Relaxed surfaces of LaMn2GeN (Cmcm)

Miller indices refer to the conventional cell with roughly a = 3.9 Å, b = 11.0 Å, c = 7.2 Å. A slab's termination, or an adsorbate's site, needn't be the most stable one. Unless it was free, the lattice is the bulk crystal's, which may come from another functional.

A (112) slab (8 Ge, 8 La, 16 Mn and 8 N atoms), relaxed in r2SCAN+rVV10:
40
Lattice="6.0602 0 0 2.509 10.4149 0 0 0 24.8912" pbc="T T F"
Ge 1.623 0.459 7.79
Mn 2.978 2.516 7.959
La 4.979 5.177 8.532
Mn 4.321 8.487 8.457
N 4.714 2.46 8.749
Mn 1.733 7.044 8.717
N 5.974 7.597 8.699
La 7.111 10.27 8.672
Ge 1.901 4.579 8.954
Mn 6.579 2.369 9.149
Mn 1.766 0.135 10.37
Ge 2.898 8.401 10.578
Mn 3.015 5.867 10.936
N 4.83 5.171 11.014
La 3.713 2.667 11.069
N 6.067 10.395 11.087
Mn 6.627 4.44 11.2
La 5.884 7.64 11.301
Ge 0.639 1.984 11.767
Mn 7.832 10.271 11.84
Ge 1.658 5.702 13.124
Mn 3.034 7.829 13.052
La 2.473 0.046 13.591
Mn 1.73 3.246 13.691
La 4.644 5.019 13.822
N 4.799 7.705 13.804
N 3.526 2.514 13.878
Mn 5.342 1.819 13.955
Ge 7.968 9.699 14.314
Mn 6.591 7.551 14.521
Mn 1.777 5.317 15.742
Ge 6.456 3.107 15.937
N 3.643 5.225 16.143
N 2.382 0.089 16.193
Mn 0.563 0.642 16.175
La 3.755 7.831 16.22
La 3.378 2.509 16.36
Mn 6.545 9.613 16.434
Mn 5.379 5.17 16.933
Ge 6.734 7.226 17.101

A (010) slab (4 Ge, 4 La, 8 Mn and 4 N atoms), relaxed in r2SCAN+rVV10 with the first 8 atoms held:
20
Lattice="3.8993 0 0 0 7.3447 0 0 0 25.7348" pbc="T T F"
La 0 5.509 11.202
N 1.95 0 11.69
N 1.95 3.672 11.69
La 0 1.836 12.177
Mn 1.95 4.09 13.558
Mn 1.95 6.927 13.558
Ge 0 5.509 14.354
Ge 1.95 1.836 14.763
Mn 0 4.066 7.913
Mn 0 6.952 7.917
Ge 1.95 5.509 8.521
Ge 0 1.837 8.995
Mn 1.95 0.441 9.818
Mn 1.95 3.232 9.818
Mn 0 0.416 15.542
Mn 0 3.256 15.542
La 1.95 5.507 17.009
N 0 0.058 17.419
N 0 3.619 17.418
La 1.95 1.835 17.78

A (110) slab (6 Ge, 6 La, 12 Mn and 6 N atoms), relaxed in r2SCAN+rVV10:
30
Lattice="6.0602 0 0 0 7.3447 0 0 0 26.4026" pbc="T T F"
La 5.727 5.509 8.145
Ge 1.934 1.836 8.466
Mn 2.995 4.062 8.919
Mn 2.995 6.956 8.916
N 4.77 3.856 9.611
N 4.769 7.161 9.612
Mn 0.497 0.461 10.023
Mn 0.498 3.21 10.022
Ge 1.619 5.509 10.486
La 3.751 1.836 11.136
La 4.629 5.509 11.593
Ge 0.643 1.837 12.177
Mn 1.78 4.096 12.594
Mn 1.78 6.922 12.595
N 3.551 0 13.201
N 3.551 3.673 13.202
Mn 5.323 0.424 13.808
Mn 5.323 3.249 13.808
Ge 0.399 5.509 14.225
La 2.473 1.836 14.81
La 3.352 5.508 15.266
Ge 5.483 1.836 15.916
Mn 0.545 4.133 16.379
Mn 0.545 6.883 16.381
N 2.332 0.183 16.791
N 2.333 3.489 16.791
Mn 4.108 0.39 17.484
Mn 4.107 3.284 17.487
Ge 5.168 5.508 17.936
La 1.375 1.836 18.258

A (100) slab (12 Ge, 12 La, 24 Mn and 12 N atoms), relaxed in r2SCAN+rVV10:
60
Lattice="7.3447 0 0 0 11.4761 0 0 0 25.3883" pbc="T T F"
Ge 1.836 3.235 7.58
Ge 5.509 8.241 7.58
Mn 3.983 1.797 7.813
Mn 7.034 1.797 7.813
Mn 0.311 9.679 7.813
Mn 3.362 9.679 7.813
La 5.509 5.214 8.007
La 1.836 6.262 8.007
N 0 0 8.247
N 3.672 0 8.247
Ge 5.509 2.68 9.71
Mn 0.446 3.835 9.687
Mn 3.227 3.835 9.687
N 0 5.738 9.654
N 3.672 5.738 9.654
Mn 4.118 7.641 9.687
Mn 6.899 7.641 9.687
Ge 1.836 8.796 9.71
La 1.836 0.495 9.757
La 5.508 10.981 9.757
Mn 4.101 1.871 11.721
Mn 6.917 1.871 11.721
Ge 1.836 3.088 11.697
La 5.509 5.243 11.747
La 1.836 6.233 11.747
Ge 5.509 8.388 11.697
Mn 0.428 9.605 11.721
Mn 3.244 9.605 11.721
N 0 0 11.85
N 3.672 0 11.85
N 0 5.738 13.538
N 3.672 5.738 13.538
La 1.836 0.495 13.641
La 5.509 10.981 13.641
Ge 5.509 2.65 13.691
Mn 0.428 3.867 13.667
Mn 3.244 3.867 13.667
Mn 4.101 7.609 13.667
Mn 6.917 7.609 13.667
Ge 1.836 8.826 13.691
La 5.508 5.243 15.631
La 1.836 6.233 15.631
N 0 0 15.735
N 3.672 0 15.735
Mn 4.118 1.903 15.701
Mn 6.899 1.903 15.701
Ge 1.836 3.058 15.678
Ge 5.509 8.418 15.678
Mn 0.446 9.573 15.701
Mn 3.227 9.573 15.701
N 0 5.738 17.141
N 3.672 5.738 17.141
La 1.836 0.524 17.382
La 5.509 10.952 17.382
Mn 0.311 3.941 17.575
Mn 3.362 3.941 17.576
Mn 3.983 7.535 17.575
Mn 7.034 7.535 17.576
Ge 5.509 2.503 17.808
Ge 1.836 8.973 17.808
